Relaxed structures: I41/amd Mo2N(001) on R-3m AgScO2(01-12)

5 cells of Mo2N(001) on 4 of AgScO2(01-12), with [2-10] along [4-1-3-1]; the film is strained by −4.0% and −4.9% in the plane and +7.2% along its normal. The learned potential PET-MAD placed the film on the substrate, for up to three pairs of terminations. DFT then relaxed up to 6 Å on each side of the interface, with the rest of the substrate held and the rest of the film rigid, and the same atoms of each slab alone.

The interface (28 Ag, 60 Mo, 30 N, 56 O and 28 Sc atoms), relaxed in r2SCAN+rVV10:
202
Lattice="6.3988 6.4604 0 -6.3988 6.4604 0 0 0 43.2" pbc="T T F"
O -3.2 3.623 6.645
O -0.001 3.623 6.645
O 3.198 3.623 6.645
O -0.001 10.083 6.645
Ag -0.001 1.649 7.225
Sc -1.598 4.682 7.235
Sc 1.601 4.682 7.235
Ag -3.2 8.109 7.225
Ag -0.001 8.11 7.225
Ag 3.198 8.11 7.225
Sc -1.598 11.142 7.235
Sc 1.601 11.142 7.235
O -3.199 6.079 7.67
O 0 6.079 7.67
O 3.199 6.079 7.67
O 0 12.54 7.67
O -1.599 4.469 9.249
O 1.6 4.469 9.249
O -1.599 10.929 9.249
O 1.6 10.929 9.249
Ag -1.599 2.486 9.831
Ag 1.601 2.486 9.831
Sc -3.2 5.757 9.754
Sc 0 5.757 9.754
Sc 3.199 5.757 9.754
Ag -1.599 8.946 9.831
Ag 1.601 8.946 9.831
Sc 0 12.217 9.754
O -4.798 6.96 10.366
O -1.599 6.96 10.366
O 1.601 6.96 10.366
O 4.8 6.96 10.366
O -3.199 5.272 11.825
O 0 5.272 11.825
O 3.199 5.272 11.825
O 0 11.732 11.825
Ag -3.199 3.292 12.416
Ag 0 3.292 12.416
Ag 3.199 3.292 12.416
Sc -4.799 6.522 12.416
Sc -1.6 6.522 12.416
Sc 1.6 6.522 12.416
Sc 4.799 6.522 12.416
Ag 0 9.752 12.416
O 0 1.311 13.007
O -3.199 7.772 13.007
O 0 7.772 13.007
O 3.199 7.772 13.007
O -4.799 6.064 14.48
O -1.6 6.064 14.48
O 1.6 6.064 14.48
O 4.799 6.064 14.48
Sc 0 0.854 15.071
Ag -1.6 4.084 15.071
Ag 1.6 4.084 15.071
Sc -3.199 7.314 15.071
Sc 0 7.314 15.071
Sc 3.199 7.314 15.071
Ag -1.6 10.544 15.071
Ag 1.6 10.544 15.071
O -1.6 2.103 15.662
O 1.6 2.103 15.662
O -1.6 8.564 15.662
O 1.6 8.564 15.662
O 0 0.396 17.135
O -3.199 6.856 17.135
O 0 6.856 17.135
O 3.199 6.856 17.135
Sc -1.6 1.646 17.726
Sc 1.6 1.646 17.726
Ag -3.199 4.876 17.726
Ag 0 4.876 17.726
Ag 3.199 4.876 17.726
Sc -1.6 8.106 17.726
Sc 1.6 8.106 17.726
Ag 0 11.336 17.726
O 0 2.896 18.317
O -3.199 9.356 18.317
O 0 9.356 18.317
O 3.199 9.356 18.317
O -4.8 7.633 19.79
O -1.62 7.633 19.772
O 1.607 7.648 19.771
O 4.804 7.671 19.772
Sc 0.003 2.419 20.388
Ag -1.607 5.655 20.409
Ag 1.595 5.675 20.423
Ag 4.829 5.691 20.375
Sc -0.006 8.839 20.38
Sc -3.211 8.876 20.375
Sc 3.197 8.921 20.358
Ag -4.814 5.645 20.464
O 1.58 3.69 21.037
O -1.585 10.161 20.952
O -1.609 3.682 21.076
O 1.595 10.103 21.092
O 3.226 8.276 22.304
O 0.03 1.884 22.381
O -0.112 8.334 22.354
O -3.184 8.499 22.384
Ag 3.312 6.314 22.909
Sc -1.577 9.691 22.926
Sc -1.593 3.026 23.033
Sc 1.613 3.188 23.046
Sc 1.548 9.341 23.04
Ag -6.209 6.323 23.172
Ag 0.485 6.367 23.685
O -0.059 4.095 23.844
O 3.232 4.42 23.763
O 0.059 10.601 23.806
Ag -3.18 6.918 23.875
O -3.307 3.649 24.165
N 1.929 3.192 25.636
N 3.185 7.139 25.61
N -0.642 8.455 25.646
N -5.779 5.836 25.734
Mo 2.619 5.136 25.821
Mo 0.001 3.874 25.915
N -1.857 4.579 25.922
Mo -3.806 5.144 25.87
Mo 3.731 9.123 25.941
Mo 0.018 10.383 25.887
Mo -1.283 6.537 25.993
Mo 5.114 6.564 25.965
Mo -5.081 7.709 25.971
Mo 1.248 7.701 25.991
Mo -2.568 9.007 26.021
Mo -0.657 1.954 27.695
Mo 4.494 4.55 27.651
Mo 0.646 5.792 27.696
Mo 1.888 9.711 27.715
Mo 1.913 3.252 27.816
Mo -3.196 7.131 27.756
Mo 3.197 7.133 27.795
Mo -5.746 5.83 27.874
Mo -0.639 8.416 27.86
Mo -1.941 4.547 27.969
N 2.565 5.194 28.008
N 1.27 1.328 28.069
N -1.269 6.484 28.099
N 3.828 9.04 28.096
N -0.012 10.357 28.097
N -0.646 1.952 29.896
N 4.473 4.544 29.851
N 0.643 5.829 29.885
N -3.204 7.13 29.911
N 1.907 9.704 29.889
Mo -0.003 3.899 30.087
Mo -3.851 5.181 30.094
Mo 5.121 6.469 30.083
Mo 1.272 7.761 30.083
Mo -2.572 9.082 30.083
Mo 1.272 1.312 30.239
Mo -2.566 2.607 30.229
Mo 2.563 5.191 30.2
Mo -1.284 6.471 30.239
Mo -0.012 10.354 30.222
Mo 1.913 3.253 31.963
Mo -1.926 4.545 31.963
Mo -5.766 5.837 31.963
Mo 3.193 7.129 31.963
Mo -0.647 8.421 31.963
Mo -0.644 1.958 32.097
Mo 4.475 4.542 32.097
Mo 0.636 5.834 32.097
Mo -3.204 7.126 32.097
Mo 1.915 9.711 32.097
N -0.009 3.896 32.227
N -3.848 5.188 32.227
N 5.111 6.48 32.227
N 1.271 7.772 32.227
N -2.568 9.064 32.227
N 1.91 3.246 34.108
N -1.93 4.538 34.108
N -5.769 5.83 34.108
N 3.189 7.122 34.108
N -0.65 8.414 34.108
Mo 1.269 1.309 34.246
Mo -2.571 2.601 34.246
Mo 2.548 5.185 34.246
Mo -1.291 6.477 34.246
Mo -0.011 10.354 34.246
Mo -0.007 3.895 34.383
Mo -3.846 5.187 34.383
Mo 5.112 6.479 34.383
Mo 1.273 7.771 34.383
Mo -2.567 9.063 34.383
Mo -0.648 1.957 36.168
Mo 1.923 3.248 36.164
Mo -1.916 4.54 36.164
Mo 4.471 4.541 36.168
Mo -5.755 5.833 36.164
Mo 0.632 5.833 36.168
Mo -3.208 7.125 36.168
Mo 3.203 7.125 36.164
Mo -0.636 8.417 36.164
Mo 1.911 9.71 36.168
N 1.269 1.313 36.564
N -2.57 2.605 36.564
N 2.549 5.189 36.564
N -1.29 6.481 36.564
N -0.01 10.357 36.564

The strained slab of I41/amd Mo2N(001) alone (60 Mo and 30 N atoms), relaxed in r2SCAN+rVV10:
90
Lattice="6.3988 6.4604 0 -6.3988 6.4604 0 0 0 24" pbc="T T F"
N 1.89 3.301 6.514
N -1.949 4.593 6.514
N -5.788 5.885 6.514
N 3.17 7.177 6.514
N -0.669 8.469 6.514
Mo 1.25 1.363 6.882
Mo -2.589 2.655 6.883
Mo -0.027 3.954 6.923
Mo -3.866 5.247 6.923
Mo 2.53 5.24 6.882
Mo -1.309 6.532 6.882
Mo 5.092 6.539 6.923
Mo 1.253 7.831 6.923
Mo -2.586 9.123 6.923
Mo -0.03 10.408 6.882
Mo -0.668 2.013 8.625
Mo 4.451 4.597 8.625
Mo 0.611 5.889 8.625
Mo -3.228 7.181 8.625
Mo 1.891 9.765 8.625
Mo 1.891 3.305 8.777
Mo -1.948 4.597 8.777
Mo -5.788 5.889 8.777
Mo 3.17 7.181 8.777
Mo -0.669 8.473 8.777
N 1.251 1.367 8.964
N -2.588 2.659 8.964
N 2.531 5.243 8.964
N -1.308 6.535 8.964
N -0.028 10.412 8.964
N -0.668 2.012 10.819
N 4.451 4.596 10.819
N 0.612 5.888 10.819
N -3.227 7.181 10.819
N 1.892 9.765 10.819
Mo -0.029 3.95 11.011
Mo -3.868 5.242 11.011
Mo 5.09 6.535 11.011
Mo 1.251 7.827 11.011
Mo -2.588 9.119 11.011
Mo 1.251 1.364 11.159
Mo -2.588 2.656 11.159
Mo 2.531 5.24 11.159
Mo -1.308 6.532 11.159
Mo -0.029 10.408 11.159
Mo 1.891 3.305 12.89
Mo -1.948 4.597 12.89
Mo -5.788 5.889 12.89
Mo 3.171 7.181 12.89
Mo -0.669 8.473 12.89
Mo -0.666 2.01 13.023
Mo 4.453 4.595 13.023
Mo 0.613 5.887 13.023
Mo -3.226 7.179 13.023
Mo 1.893 9.763 13.023
N -0.031 3.948 13.153
N -3.87 5.24 13.153
N 5.088 6.532 13.153
N 1.249 7.824 13.153
N -2.59 9.116 13.153
N 1.887 3.298 15.035
N -1.952 4.59 15.035
N -5.791 5.882 15.035
N 3.167 7.174 15.035
N -0.672 8.466 15.035
Mo 1.247 1.361 15.172
Mo -2.593 2.653 15.172
Mo 2.526 5.237 15.172
Mo -1.313 6.53 15.172
Mo -0.033 10.406 15.172
Mo -0.029 3.947 15.309
Mo -3.868 5.239 15.309
Mo 5.09 6.531 15.309
Mo 1.251 7.823 15.309
Mo -2.589 9.115 15.309
Mo -0.67 2.009 17.095
Mo 1.901 3.301 17.09
Mo -1.938 4.593 17.09
Mo 4.449 4.593 17.095
Mo -5.777 5.885 17.09
Mo 0.609 5.885 17.095
Mo -3.23 7.178 17.095
Mo 3.181 7.177 17.09
Mo -0.658 8.469 17.09
Mo 1.889 9.762 17.095
N 1.247 1.365 17.491
N -2.592 2.657 17.491
N 2.527 5.241 17.491
N -1.312 6.534 17.491
N -0.032 10.41 17.491
